Relaxed structures from a DFT study of the etch step *Hf + *OH + HCl(g) → *Hf-Cl + H2O(g) (HCl turning OH into H2O) on hydroxylated monoclinic HfO2(-111), with 2.3 terminal OH and 2.3 bridging OH per nm²

They can include metastable forms and reference structures, such as a clean host or a free molecule. Learned potentials proposed many of the starting structures, and made any amorphous part.

A slab (ClH13Hf36O78), relaxed in r2SCAN+rVV10 with the first 45 atoms held:
128
Lattice="11.8704 0 0 -4.9449 11.0328 0 0 0 27.5" pbc="T T F"
H 5.751 0.775 6.004
H 0.148 4.439 6
H 6.411 8.122 6.001
O 6.536 0.742 6.556
O 0.933 4.409 6.553
O 7.196 8.091 6.554
H 7.313 2.317 6.789
H 1.708 5.995 6.787
H -3.897 9.674 6.787
O 7.827 3.063 7.194
O 2.221 6.74 7.193
O -3.384 10.418 7.194
O 10.59 0.437 7.717
O 4.985 4.115 7.717
O -0.62 7.793 7.717
O 4.18 0.523 7.891
O -1.425 4.201 7.891
O 4.84 7.878 7.891
O 1.743 1.992 8.309
Hf 9.5 2.307 8.263
O 8.008 5.67 8.308
Hf 3.895 5.984 8.263
O 2.403 9.348 8.307
Hf -1.71 9.662 8.263
Hf 6.26 0.164 8.485
O 8.253 0.694 8.528
Hf 3.756 2.563 8.468
Hf 0.655 3.841 8.484
O 2.648 4.372 8.528
Hf -1.849 6.241 8.467
Hf 6.92 7.519 8.484
O -2.957 8.05 8.527
Hf 4.416 9.918 8.467
Hf 0.508 0.409 8.787
Hf 6.774 4.087 8.787
Hf 1.168 7.764 8.787
O 5.817 2.115 9.188
O 0.213 5.793 9.187
O 6.478 9.47 9.187
O -0.555 2.245 9.378
O 5.71 5.923 9.378
O 0.105 9.6 9.378
O 8.502 3.201 9.728
O 2.897 6.879 9.728
O -2.708 10.556 9.728
O 3.699 2.765 10.43
O -1.91 6.439 10.432
O 4.367 10.125 10.438
O 6.612 0.144 10.799
O 1.008 3.827 10.78
O 7.278 7.516 10.795
O 0.209 0.293 10.944
O 6.466 3.976 10.934
O 0.859 7.661 10.944
Hf 5.496 1.978 11.294
Hf -0.109 5.651 11.29
Hf 6.147 9.335 11.289
Hf -0.266 2.277 11.544
Hf 5.994 5.955 11.544
O 4.223 0.413 11.606
O -1.381 4.085 11.608
O 4.885 7.77 11.6
Hf 0.383 9.638 11.604
O 9.632 1.666 11.685
O 4.026 5.367 11.682
O -1.601 9.035 11.693
Hf -2.681 10.867 11.75
Hf 8.513 3.48 11.75
Hf 2.9 7.182 11.75
Hf 8.354 0.114 11.993
Hf 2.758 3.807 11.974
Hf -2.845 7.455 11.978
O 1.773 1.802 12.346
O 8.028 5.453 12.343
O 2.431 9.157 12.352
O 7.235 1.948 12.5
O 1.629 5.641 12.486
O -3.975 9.317 12.547
O 4.554 3.005 12.834
O -1.07 6.664 12.837
O 5.219 10.313 12.869
O -0.279 2.541 13.571
O 6.005 6.265 13.579
O 0.36 9.886 13.633
O 8.811 3.51 13.922
O 3.207 7.199 13.914
O -2.374 10.911 13.94
O 2.425 3.698 14.05
O -3.224 7.306 14.071
O 3.098 11.025 14.081
Hf 1.479 1.704 14.501
Hf 7.75 5.336 14.49
Hf 2.106 9.044 14.501
O -0.006 5.053 14.735
Hf -3.572 9.304 14.678
O 5.589 1.396 14.803
Hf 7.584 1.914 14.83
Hf 4.498 3.238 14.793
Hf 1.983 5.61 14.806
Hf -1.114 6.872 14.798
Hf 5.162 10.572 14.821
O 0.263 0.096 14.984
Hf -1.253 3.459 15.04
O 6.512 3.773 14.968
Hf 4.998 7.148 15.041
O 0.896 7.436 14.998
O 6.326 8.759 14.966
Hf -0.621 10.869 15.234
O -1.61 8.847 15.299
O 9.684 1.552 15.413
O 4.068 5.272 15.415
O 3.251 1.764 15.51
O 3.938 9.013 15.547
O -2.35 5.332 15.575
O 0.42 2.708 16.099
O 6.67 6.306 16.124
O 1.182 10.053 16.076
H 0.94 3.454 16.503
H 1.652 10.752 16.583
O 1.707 4.993 16.722
H 7.212 6.902 16.653
O 7.351 1.402 16.769
O -3.665 9.094 16.936
H 8.142 1.398 17.313
H 2.486 4.945 17.282
H -2.826 9.501 17.308
H 7.477 9.564 17.356
Cl -1.344 10.776 17.663

A slab (ClH13Hf36O78), relaxed in r2SCAN+rVV10 with the first 45 atoms held:
128
Lattice="11.8704 0 0 -4.9449 11.0328 0 0 0 27.5" pbc="T T F"
H 5.751 0.775 6.004
H 0.148 4.439 6
H 6.411 8.122 6.001
O 6.536 0.742 6.556
O 0.933 4.409 6.553
O 7.196 8.091 6.554
H 7.313 2.317 6.789
H 1.708 5.995 6.787
H -3.897 9.674 6.787
O 7.827 3.063 7.194
O 2.221 6.74 7.193
O -3.384 10.418 7.194
O 10.59 0.437 7.717
O 4.985 4.115 7.717
O -0.62 7.793 7.717
O 4.18 0.523 7.891
O -1.425 4.201 7.891
O 4.84 7.878 7.891
O 1.743 1.992 8.309
Hf 9.5 2.307 8.263
O 8.008 5.67 8.308
Hf 3.895 5.984 8.263
O 2.403 9.348 8.307
Hf -1.71 9.662 8.263
Hf 6.26 0.164 8.485
O 8.253 0.694 8.528
Hf 3.756 2.563 8.468
Hf 0.655 3.841 8.484
O 2.648 4.372 8.528
Hf -1.849 6.241 8.467
Hf 6.92 7.519 8.484
O -2.957 8.05 8.527
Hf 4.416 9.918 8.467
Hf 0.508 0.409 8.787
Hf 6.774 4.087 8.787
Hf 1.168 7.764 8.787
O 5.817 2.115 9.188
O 0.213 5.793 9.187
O 6.478 9.47 9.187
O -0.555 2.245 9.378
O 5.71 5.923 9.378
O 0.105 9.6 9.378
O 8.502 3.201 9.728
O 2.897 6.879 9.728
O -2.708 10.556 9.728
O 3.701 2.771 10.434
O -1.905 6.458 10.44
O 4.361 10.12 10.433
O 6.613 0.148 10.782
O 1.005 3.832 10.787
O 7.282 7.503 10.794
O 0.205 0.298 10.94
O 6.472 3.977 10.939
O 0.863 7.655 10.941
Hf 5.491 1.977 11.296
Hf -0.123 5.663 11.308
Hf 6.157 9.328 11.295
Hf -0.267 2.282 11.544
Hf 6.003 5.956 11.547
Hf 0.391 9.633 11.543
O 4.219 0.416 11.607
O -1.385 4.09 11.609
O 4.889 7.766 11.613
O 9.627 1.678 11.678
O 4.025 5.359 11.678
Hf 2.909 7.169 11.747
O -1.582 9.039 11.699
Hf -2.704 10.854 11.75
Hf 8.511 3.491 11.753
Hf 8.36 0.118 11.98
Hf 2.754 3.798 11.981
Hf -2.841 7.469 12.014
O 1.765 1.803 12.347
O 2.438 9.145 12.346
O 8.038 5.467 12.361
O 7.234 1.946 12.505
O 1.634 5.631 12.504
O -3.974 9.305 12.515
O 4.552 3.004 12.849
O 5.208 10.351 12.845
O -1.071 6.661 12.876
O -0.28 2.551 13.576
O 5.994 6.216 13.581
O 0.422 9.948 13.563
O 8.803 3.512 13.918
O 3.22 7.209 13.913
O -2.421 10.916 13.915
O 2.427 3.665 14.077
O -3.2 7.323 14.125
O 3.088 11.014 14.08
Hf 1.465 1.698 14.509
Hf 7.745 5.343 14.508
Hf 2.14 9.035 14.488
O 5.6 1.392 14.755
Hf 7.59 1.918 14.813
Hf 4.497 3.216 14.811
O -0.004 5.07 14.775
Hf 1.987 5.605 14.797
O 6.254 8.754 14.784
Hf -3.606 9.301 14.81
Hf 5.15 10.571 14.803
Hf -1.121 6.884 14.873
O 0.918 7.457 14.932
O 0.231 0.107 14.988
Hf -1.26 3.468 15.048
O 6.511 3.767 15.018
Hf 5.008 7.146 15.032
Hf -0.615 10.839 15.007
O -1.526 8.938 15.27
O 9.661 1.566 15.417
O 4.072 5.251 15.401
O 3.263 1.678 15.568
O -2.356 5.304 15.583
O 3.912 9.024 15.581
O 0.417 2.711 16.106
O 6.694 6.383 16.117
O 1.014 10.004 16.139
H 0.939 3.461 16.502
H 7.249 7.075 16.526
H 1.538 10.746 16.544
O 7.3 1.272 16.726
O 1.74 4.984 16.717
O -3.739 8.929 16.78
H 0.124 8.433 17.203
H 8.087 1.24 17.276
H 2.537 4.939 17.251
H 7.396 9.22 17.323
Cl -0.479 7.375 17.676

A slab (ClH11Hf36O77), relaxed in r2SCAN+rVV10 with the first 45 atoms held:
125
Lattice="11.8704 0 0 -4.9449 11.0328 0 0 0 27.5" pbc="T T F"
H 5.751 0.775 6.004
H 0.148 4.439 6
H 6.411 8.122 6.001
O 6.536 0.742 6.556
O 0.933 4.409 6.553
O 7.196 8.091 6.554
H 7.313 2.317 6.789
H 1.708 5.995 6.787
H -3.897 9.674 6.787
O 7.827 3.063 7.194
O 2.221 6.74 7.193
O -3.384 10.418 7.194
O 10.59 0.437 7.717
O 4.985 4.115 7.717
O -0.62 7.793 7.717
O 4.18 0.523 7.891
O -1.425 4.201 7.891
O 4.84 7.878 7.891
O 1.743 1.992 8.309
Hf 9.5 2.307 8.263
O 8.008 5.67 8.308
Hf 3.895 5.984 8.263
O 2.403 9.348 8.307
Hf -1.71 9.662 8.263
Hf 6.26 0.164 8.485
O 8.253 0.694 8.528
Hf 3.756 2.563 8.468
Hf 0.655 3.841 8.484
O 2.648 4.372 8.528
Hf -1.849 6.241 8.467
Hf 6.92 7.519 8.484
O -2.957 8.05 8.527
Hf 4.416 9.918 8.467
Hf 0.508 0.409 8.787
Hf 6.774 4.087 8.787
Hf 1.168 7.764 8.787
O 5.817 2.115 9.188
O 0.213 5.793 9.187
O 6.478 9.47 9.187
O -0.555 2.245 9.378
O 5.71 5.923 9.378
O 0.105 9.6 9.378
O 8.502 3.201 9.728
O 2.897 6.879 9.728
O -2.708 10.556 9.728
O 3.693 2.745 10.437
O -1.902 6.48 10.443
O 4.368 10.141 10.435
O 6.6 0.135 10.789
O 1.004 3.839 10.788
O 7.294 7.506 10.798
O 0.197 0.298 10.937
O 6.473 3.977 10.95
O 0.867 7.663 10.941
Hf 5.492 1.974 11.301
Hf -0.144 5.685 11.341
Hf 6.156 9.323 11.297
Hf -0.271 2.3 11.532
Hf 6.022 5.966 11.543
O -1.399 4.096 11.595
O 4.889 7.76 11.578
Hf 0.393 9.63 11.561
O 4.226 0.41 11.707
O 9.626 1.679 11.68
O 4.041 5.334 11.669
Hf 2.924 7.127 11.715
O -1.575 9.065 11.715
Hf -2.733 10.858 11.729
Hf 8.502 3.488 11.764
Hf 8.367 0.135 11.99
Hf 2.744 3.791 11.983
Hf -2.803 7.468 12.053
O 1.742 1.816 12.333
O 2.478 9.125 12.298
O 8.048 5.479 12.368
O 7.221 1.926 12.492
O 1.641 5.632 12.503
O -3.975 9.305 12.518
O 4.529 2.949 12.875
O -1.048 6.683 12.903
O 5.194 10.34 12.865
O -0.291 2.606 13.561
O 6.007 6.279 13.567
O 0.505 9.916 13.642
O 8.785 3.481 13.906
O 3.26 7.181 13.869
O -2.495 10.944 13.859
O 2.413 3.688 14.071
O 3.066 10.993 14.123
O -3.135 7.365 14.168
Hf 2.264 8.948 14.349
Hf 1.401 1.742 14.502
Hf 7.739 5.348 14.498
Hf 4.486 3.231 14.827
O -0.007 5.113 14.798
Hf 1.976 5.613 14.823
O 6.256 8.761 14.814
Hf 5.15 10.576 14.829
Hf -0.77 10.912 14.832
O 5.609 1.346 14.947
Hf 7.593 1.936 14.879
O 6.472 3.784 14.885
Hf -3.643 9.294 14.856
O 0.231 0.112 15.012
O 0.978 7.52 15.001
Hf -1.287 3.495 15.053
Hf -1.104 6.907 15.058
Hf 5.039 7.126 15.068
O 9.692 1.542 15.365
O 4.076 5.25 15.398
O -1.498 9.129 15.373
O 3.203 1.692 15.522
O 9.491 5.255 15.52
O 3.901 8.988 15.579
O 0.39 2.736 16.098
O 6.7 6.365 16.103
H 0.917 3.48 16.511
H 7.237 7.096 16.517
O 1.76 4.927 16.708
O -3.809 8.625 16.737
O 7.463 1.898 16.844
H -3.005 8.445 17.247
H 2.519 4.903 17.297
H 8.226 1.814 17.417
Cl -0.956 7.026 17.505
